Relaxed structures: Fm-3m Ag(111) on P-3m1 MgO2H2(0001)

9 cells of Ag(111) on 7 of MgO2H2(0001), with [01-1] along [5-4-10]; the film is strained by −4.7% and −4.7% in the plane and +3.9% along its normal. The learned potential PET-MAD placed the film on the substrate, for up to three pairs of terminations. DFT then relaxed up to 6 Å on each side of the interface, with the rest of the substrate held and the rest of the film rigid, and the same atoms of each slab alone.

The interface (Ag45H56Mg28O56), relaxed in r2SCAN+rVV10:
185
Lattice="-1.5599 8.1053 0 -6.2395 -5.4035 0 0 0 43.2" pbc="T T F"
H -6.228 -1.811 6.636
H -3.109 -1.811 6.636
H -4.668 0.891 6.636
H -1.549 0.891 6.636
H -6.228 3.593 6.636
H -3.109 3.593 6.636
H -1.549 6.295 6.636
O -6.234 -1.805 7.591
O -3.115 -1.805 7.591
O -4.675 0.896 7.591
O -1.555 0.896 7.591
O -6.234 3.598 7.591
O -3.115 3.598 7.591
O -1.555 6.3 7.591
Mg -4.675 -2.706 8.614
Mg -6.235 -0.004 8.614
Mg -3.115 -0.004 8.614
Mg -7.795 2.698 8.614
Mg -4.675 2.698 8.614
Mg -1.555 2.698 8.614
Mg -3.115 5.399 8.614
O -6.233 -3.607 9.661
O -4.673 -0.906 9.661
O -1.553 -0.906 9.661
O -6.233 1.796 9.661
O -3.113 1.796 9.661
O -4.673 4.498 9.661
O -1.553 4.498 9.661
H -6.237 -3.605 10.62
H -4.678 -0.904 10.62
H -1.558 -0.904 10.62
H -6.237 1.798 10.62
H -3.118 1.798 10.62
H -4.678 4.5 10.62
H -1.558 4.5 10.62
H -6.239 -1.801 11.241
H -3.12 -1.801 11.241
H -4.68 0.901 11.241
H -1.56 0.901 11.241
H -6.239 3.602 11.241
H -3.12 3.602 11.241
H -1.56 6.304 11.241
O -6.239 -1.801 12.206
O -3.12 -1.801 12.206
O -4.68 0.901 12.206
O -1.56 0.901 12.206
O -6.239 3.602 12.206
O -3.12 3.602 12.206
O -1.56 6.304 12.206
Mg -4.68 -2.702 13.243
Mg -6.239 0 13.243
Mg -3.12 0 13.243
Mg 0 0 13.243
Mg -4.68 2.702 13.243
Mg -1.56 2.702 13.243
Mg -3.12 5.404 13.243
O -6.239 -3.602 14.281
O -4.68 -0.901 14.281
O -1.56 -0.901 14.281
O -6.239 1.801 14.281
O -3.12 1.801 14.281
O -4.68 4.503 14.281
O -1.56 4.503 14.281
H -6.239 -3.602 15.246
H -4.68 -0.901 15.246
H -1.56 -0.901 15.246
H -6.239 1.801 15.246
H -3.12 1.801 15.246
H -4.68 4.503 15.246
H -1.56 4.503 15.246
H -6.239 -1.801 15.814
H -3.12 -1.801 15.814
H -4.68 0.901 15.814
H -1.56 0.901 15.814
H -6.239 3.602 15.814
H -3.12 3.602 15.814
H -1.56 6.304 15.814
O -6.239 -1.801 16.779
O -3.12 -1.801 16.779
O -4.68 0.901 16.779
O -1.56 0.901 16.779
O -6.239 3.602 16.779
O -3.12 3.602 16.779
O -1.56 6.304 16.779
Mg -4.68 -2.702 17.817
Mg -6.239 0 17.817
Mg -3.12 0 17.817
Mg 0 0 17.817
Mg -4.68 2.702 17.817
Mg -1.56 2.702 17.817
Mg -3.12 5.404 17.817
O -6.239 -3.602 18.855
O -4.68 -0.901 18.855
O -1.56 -0.901 18.855
O -6.239 1.801 18.855
O -3.12 1.801 18.855
O -4.68 4.503 18.855
O -1.56 4.503 18.855
H -6.243 -3.6 19.816
H -4.695 -0.899 19.816
H -1.555 -0.915 19.816
H -6.227 1.816 19.816
H -3.116 1.785 19.816
H -4.672 4.512 19.816
H -1.575 4.507 19.816
H -6.253 -1.794 20.442
H -3.139 -1.783 20.435
H -4.68 0.897 20.441
H -1.556 0.884 20.442
H -6.234 3.615 20.442
H -3.126 3.576 20.433
H -1.529 6.314 20.436
O -6.242 -1.799 21.403
O -3.124 -1.798 21.395
O -4.679 0.899 21.402
O -1.56 0.896 21.403
O -6.236 3.603 21.403
O -3.12 3.596 21.394
O -1.553 6.306 21.397
Mg -4.68 -2.699 22.447
Mg -3.119 -0.003 22.449
Mg -7.796 2.701 22.449
Mg -4.677 2.703 22.447
Mg -1.562 2.699 22.446
Mg -3.119 5.403 22.42
Mg -6.241 0 22.451
O -6.24 -3.602 23.459
O -4.681 -0.898 23.476
O -1.556 -0.909 23.467
O -6.234 1.802 23.475
O -3.122 1.798 23.474
O -4.674 4.509 23.466
O -1.568 4.503 23.467
H -6.249 -3.596 24.419
H -1.525 -0.971 24.425
H -4.715 -0.865 24.435
H -6.185 1.82 24.433
H -3.138 1.752 24.433
H -1.636 4.498 24.425
H -4.647 4.565 24.425
Ag -4.131 -1.827 26.732
Ag -6.728 -0.918 26.728
Ag -2.063 -0.01 26.731
Ag -4.658 0.882 26.713
Ag -7.268 1.781 26.736
Ag -2.574 2.693 26.736
Ag -5.181 3.575 26.732
Ag -3.098 5.385 26.721
Ag -6.216 -3.621 26.801
Ag -4.659 -3.334 29.216
Ag -2.582 -1.533 29.199
Ag -5.182 -0.633 29.196
Ag -0.505 0.265 29.215
Ag -3.104 1.169 29.197
Ag -5.703 2.067 29.197
Ag -1.024 2.973 29.216
Ag -3.623 3.871 29.2
Ag -1.544 5.67 29.198
Ag -5.691 -2.1 31.653
Ag -3.611 -0.299 31.653
Ag -6.211 0.602 31.653
Ag -1.531 1.502 31.653
Ag -4.131 2.403 31.653
Ag -6.731 3.304 31.653
Ag -2.051 4.204 31.653
Ag -4.651 5.105 31.653
Ag -2.571 6.906 31.653
Ag -6.207 -3.602 34.089
Ag -4.127 -1.801 34.089
Ag -6.727 -0.9 34.089
Ag -2.047 0 34.089
Ag -4.647 0.901 34.089
Ag -7.247 1.801 34.089
Ag -2.567 2.702 34.089
Ag -5.167 3.603 34.089
Ag -3.087 5.404 34.089
Ag -4.649 -3.301 36.556
Ag -2.569 -1.5 36.556
Ag -5.169 -0.6 36.556
Ag -0.489 0.301 36.556
Ag -3.089 1.202 36.556
Ag -5.689 2.102 36.556
Ag -1.009 3.003 36.556
Ag -3.609 3.903 36.556
Ag -1.529 5.704 36.556

The strained slab of Fm-3m Ag(111) alone (Ag45), relaxed in r2SCAN+rVV10:
45
Lattice="-1.5599 8.1053 0 -6.2395 -5.4035 0 0 0 23.04" pbc="T T F"
Ag -6.222 -3.625 6.617
Ag -4.142 -1.824 6.617
Ag -6.742 -0.924 6.617
Ag -2.062 -0.023 6.617
Ag -4.662 0.878 6.617
Ag -7.262 1.778 6.617
Ag -2.582 2.679 6.617
Ag -5.182 3.579 6.617
Ag -3.102 5.381 6.617
Ag -4.661 -3.325 9.084
Ag -2.582 -1.524 9.084
Ag -5.181 -0.623 9.084
Ag -0.502 0.277 9.084
Ag -3.101 1.178 9.084
Ag -5.701 2.078 9.084
Ag -1.022 2.979 9.084
Ag -3.621 3.88 9.084
Ag -1.542 5.681 9.084
Ag -5.701 -2.123 11.52
Ag -3.622 -0.322 11.52
Ag -6.221 0.579 11.52
Ag -1.542 1.479 11.52
Ag -4.142 2.38 11.52
Ag -6.741 3.28 11.52
Ag -2.062 4.181 11.52
Ag -4.662 5.082 11.52
Ag -2.582 6.883 11.52
Ag -6.218 -3.626 13.956
Ag -4.138 -1.824 13.956
Ag -6.738 -0.924 13.956
Ag -2.058 -0.023 13.956
Ag -4.658 0.878 13.956
Ag -7.258 1.778 13.956
Ag -2.578 2.679 13.956
Ag -5.178 3.579 13.956
Ag -3.098 5.38 13.956
Ag -4.66 -3.325 16.423
Ag -2.58 -1.524 16.423
Ag -5.18 -0.623 16.423
Ag -0.5 0.278 16.423
Ag -3.1 1.178 16.423
Ag -5.7 2.079 16.423
Ag -1.02 2.979 16.423
Ag -3.62 3.88 16.423
Ag -1.54 5.681 16.423
